Relaxed structures: P42/nmc ZrO2(001) on R-3m RbDyO2(0001)

5 cells of ZrO2(001) on 6 of RbDyO2(0001), with [100] along [11-20]; the film is strained by +0.2% and −3.6% in the plane and +1.0% along its normal. The learned potential PET-MAD placed the film on the substrate, for up to three pairs of terminations. DFT then relaxed up to 6 Å on each side of the interface, with the rest of the substrate held and the rest of the film rigid, and the same atoms of each slab alone.

The interface (18 Dy, 106 O, 18 Rb and 35 Zr atoms), relaxed in r2SCAN+rVV10:
177
Lattice="-1.7332 3.002 0 -15.599 -9.0061 0 0 0 53.76" pbc="T T F"
Rb -13.996 -6.081 6.999
Rb -8.796 -3.079 6.999
Rb -3.596 -0.077 6.999
O -12.201 -7.042 8.835
O -7.002 -4.04 8.835
O -1.802 -1.038 8.835
O -15.558 -6.978 8.945
O -10.359 -3.976 8.945
O -5.159 -0.974 8.945
Dy -12.126 -4.997 9.929
Dy -6.926 -1.995 9.929
Dy -1.727 1.007 9.929
Dy -13.882 -8.012 10.076
Dy -8.682 -5.01 10.076
Dy -3.483 -2.008 10.076
O -10.439 -6.024 11.145
O -5.239 -3.023 11.145
O -0.04 -0.021 11.145
O -13.845 -5.989 11.197
O -8.646 -2.987 11.197
O -3.446 0.015 11.197
Rb -15.599 -7.005 13.244
Rb -12.133 -7.005 13.244
Rb -10.399 -4.003 13.244
Rb -6.933 -4.003 13.244
Rb -5.2 -1.001 13.244
Rb -1.733 -1.001 13.244
O -13.866 -8.005 15.337
O -12.133 -5.003 15.337
O -8.666 -5.003 15.337
O -6.933 -2.001 15.337
O -3.466 -2.001 15.337
O -1.733 1.001 15.337
Dy -13.866 -6.004 16.482
Dy -10.399 -6.004 16.482
Dy -8.666 -3.002 16.482
Dy -5.2 -3.002 16.482
Dy -3.466 0 16.482
Dy 0 0 16.482
O -15.599 -7.005 17.626
O -12.133 -7.005 17.626
O -10.399 -4.003 17.626
O -6.933 -4.003 17.626
O -5.2 -1.001 17.626
O -1.733 -1.001 17.626
Rb -13.866 -8.005 19.72
Rb -12.133 -5.003 19.72
Rb -8.666 -5.003 19.72
Rb -6.933 -2.001 19.72
Rb -3.466 -2.001 19.72
Rb -1.733 1.001 19.72
O -15.57 -8.989 21.824
O -13.897 -6.022 21.758
O -10.364 -5.984 21.815
O -8.691 -3.017 21.769
O -6.895 0.022 21.846
O -3.501 -0.02 21.78
Dy -12.126 -7.001 22.871
Dy -8.658 -0.997 22.893
Dy -3.462 2.003 22.893
Dy -15.617 -7.015 23.025
Dy -10.415 -4.012 23.023
Dy -5.214 -1.009 23.055
O -12.185 -5.034 23.986
O -6.993 -2.036 24.017
O -1.782 0.972 24.005
O -13.801 -7.968 24.1
O -8.609 -4.971 24.107
O -5.128 1.041 24.136
Rb -13.757 -5.941 25.926
Rb -8.596 -2.963 25.96
Rb -3.33 0.074 25.987
O -13.937 -6.1 28.912
O -10.801 -4.289 28.905
O -7.732 -2.518 28.903
O -4.542 -0.674 28.899
O -1.51 1.077 28.899
Zr -14.812 -4.604 29.943
Zr -11.688 -2.8 29.918
Zr -8.578 -1.005 29.931
Zr -5.447 0.805 29.922
Zr -2.344 2.597 29.917
O -7.012 -0.101 30.847
O -16.379 -5.509 30.854
O -13.25 -3.703 30.863
O -10.134 -1.903 30.871
O -3.895 1.699 30.873
O -13.945 -6.106 31.569
O -10.824 -4.304 31.569
O -7.703 -2.502 31.566
O -4.585 -0.703 31.564
O -1.466 1.098 31.566
Zr -15.511 -7.006 32.542
Zr -12.382 -5.2 32.543
Zr -9.267 -3.401 32.543
Zr -6.145 -1.598 32.54
Zr -3.027 0.202 32.542
O -16.383 -5.508 33.592
O -13.263 -3.707 33.595
O -10.142 -1.906 33.598
O -7.023 -0.104 33.589
O -3.903 1.697 33.598
O -13.956 -6.109 34.157
O -10.836 -4.307 34.156
O -7.713 -2.504 34.156
O -4.597 -0.705 34.156
O -1.474 1.098 34.155
Zr -14.824 -4.608 35.218
Zr -11.704 -2.807 35.218
Zr -8.584 -1.006 35.218
Zr -5.465 0.795 35.218
Zr -2.345 2.597 35.218
O -16.383 -5.509 36.251
O -13.263 -3.708 36.251
O -10.143 -1.907 36.251
O -7.024 -0.106 36.251
O -3.904 1.695 36.251
O -13.958 -6.111 36.785
O -10.838 -4.309 36.785
O -7.718 -2.508 36.785
O -4.598 -0.707 36.785
O -1.478 1.094 36.785
Zr -15.518 -7.012 37.817
Zr -12.398 -5.211 37.817
Zr -9.279 -3.409 37.817
Zr -6.159 -1.608 37.817
Zr -3.039 0.193 37.817
O -16.384 -5.509 38.898
O -13.264 -3.708 38.898
O -10.144 -1.907 38.898
O -7.024 -0.106 38.898
O -3.904 1.695 38.898
O -13.959 -6.111 39.39
O -10.839 -4.31 39.39
O -7.719 -2.509 39.39
O -4.6 -0.708 39.39
O -1.48 1.094 39.39
Zr -14.824 -4.608 40.47
Zr -11.704 -2.807 40.47
Zr -8.584 -1.006 40.47
Zr -5.465 0.795 40.47
Zr -2.345 2.597 40.47
O -16.382 -5.511 41.474
O -13.263 -3.709 41.474
O -10.143 -1.908 41.474
O -7.023 -0.107 41.474
O -3.903 1.694 41.474
O -13.955 -6.11 42.08
O -10.835 -4.309 42.08
O -7.715 -2.508 42.08
O -4.596 -0.707 42.08
O -1.476 1.095 42.08
Zr -15.518 -7.01 43.078
Zr -12.398 -5.209 43.078
Zr -9.278 -3.408 43.078
Zr -6.159 -1.607 43.078
Zr -3.039 0.195 43.078
O -16.359 -5.495 44.102
O -13.24 -3.693 44.102
O -10.12 -1.892 44.102
O -7 -0.091 44.102
O -3.88 1.71 44.102
O -13.928 -6.094 44.796
O -10.808 -4.293 44.796
O -7.688 -2.492 44.796
O -4.569 -0.691 44.796
O -1.449 1.111 44.796
Zr -14.797 -4.593 45.792
Zr -11.677 -2.792 45.792
Zr -8.557 -0.991 45.792
Zr -5.438 0.81 45.792
Zr -2.318 2.612 45.792
O -16.359 -5.489 46.735
O -13.239 -3.688 46.735
O -10.119 -1.887 46.735
O -7 -0.086 46.735
O -3.88 1.716 46.735

The strained slab of P42/nmc ZrO2(001) alone (70 O and 35 Zr atoms), relaxed in r2SCAN+rVV10:
105
Lattice="-1.7332 3.002 0 -15.599 -9.0061 0 0 0 32" pbc="T T F"
O -13.939 -6.119 7.096
O -10.82 -4.318 7.096
O -7.7 -2.517 7.096
O -4.58 -0.715 7.096
O -1.46 1.086 7.096
Zr -14.807 -4.618 8.095
Zr -11.687 -2.817 8.095
Zr -8.567 -1.016 8.095
Zr -5.447 0.785 8.095
Zr -2.327 2.587 8.095
O -16.366 -5.52 9.032
O -13.246 -3.718 9.032
O -10.127 -1.917 9.032
O -7.007 -0.116 9.032
O -3.887 1.685 9.032
O -13.94 -6.12 9.748
O -10.82 -4.319 9.748
O -7.7 -2.518 9.748
O -4.581 -0.717 9.748
O -1.461 1.084 9.748
Zr -15.5 -7.02 10.721
Zr -12.381 -5.219 10.721
Zr -9.261 -3.418 10.721
Zr -6.141 -1.616 10.721
Zr -3.021 0.185 10.721
O -16.368 -5.52 11.773
O -13.248 -3.718 11.773
O -10.128 -1.917 11.773
O -7.008 -0.116 11.773
O -3.888 1.685 11.773
O -13.942 -6.119 12.332
O -10.822 -4.318 12.332
O -7.702 -2.517 12.332
O -4.582 -0.716 12.332
O -1.463 1.086 12.332
Zr -14.81 -4.619 13.393
Zr -11.691 -2.818 13.393
Zr -8.571 -1.017 13.393
Zr -5.451 0.784 13.393
Zr -2.331 2.585 13.393
O -16.369 -5.52 14.426
O -13.25 -3.719 14.426
O -10.13 -1.918 14.426
O -7.01 -0.117 14.426
O -3.89 1.684 14.426
O -13.944 -6.122 14.96
O -10.824 -4.321 14.96
O -7.705 -2.519 14.96
O -4.585 -0.718 14.96
O -1.465 1.083 14.96
Zr -15.505 -7.023 15.992
Zr -12.385 -5.222 15.992
Zr -9.265 -3.421 15.992
Zr -6.145 -1.619 15.992
Zr -3.026 0.182 15.992
O -16.37 -5.521 17.073
O -13.25 -3.719 17.073
O -10.131 -1.918 17.073
O -7.011 -0.117 17.073
O -3.891 1.684 17.073
O -13.945 -6.122 17.565
O -10.826 -4.321 17.565
O -7.706 -2.52 17.565
O -4.586 -0.719 17.565
O -1.466 1.083 17.565
Zr -14.81 -4.619 18.645
Zr -11.691 -2.818 18.645
Zr -8.571 -1.017 18.645
Zr -5.451 0.784 18.645
Zr -2.331 2.585 18.645
O -16.369 -5.522 19.649
O -13.249 -3.72 19.649
O -10.129 -1.919 19.649
O -7.009 -0.118 19.649
O -3.89 1.683 19.649
O -13.942 -6.121 20.255
O -10.822 -4.32 20.255
O -7.702 -2.519 20.255
O -4.582 -0.718 20.255
O -1.462 1.083 20.255
Zr -15.504 -7.021 21.253
Zr -12.385 -5.22 21.253
Zr -9.265 -3.419 21.253
Zr -6.145 -1.618 21.253
Zr -3.025 0.184 21.253
O -16.346 -5.506 22.277
O -13.226 -3.705 22.277
O -10.106 -1.903 22.277
O -6.987 -0.102 22.277
O -3.867 1.699 22.277
O -13.915 -6.105 22.971
O -10.795 -4.304 22.971
O -7.675 -2.503 22.971
O -4.555 -0.702 22.971
O -1.435 1.1 22.971
Zr -14.784 -4.604 23.967
Zr -11.664 -2.803 23.967
Zr -8.544 -1.002 23.967
Zr -5.424 0.799 23.967
Zr -2.304 2.601 23.967
O -16.345 -5.5 24.91
O -13.226 -3.699 24.91
O -10.106 -1.898 24.91
O -6.986 -0.097 24.91
O -3.866 1.704 24.91
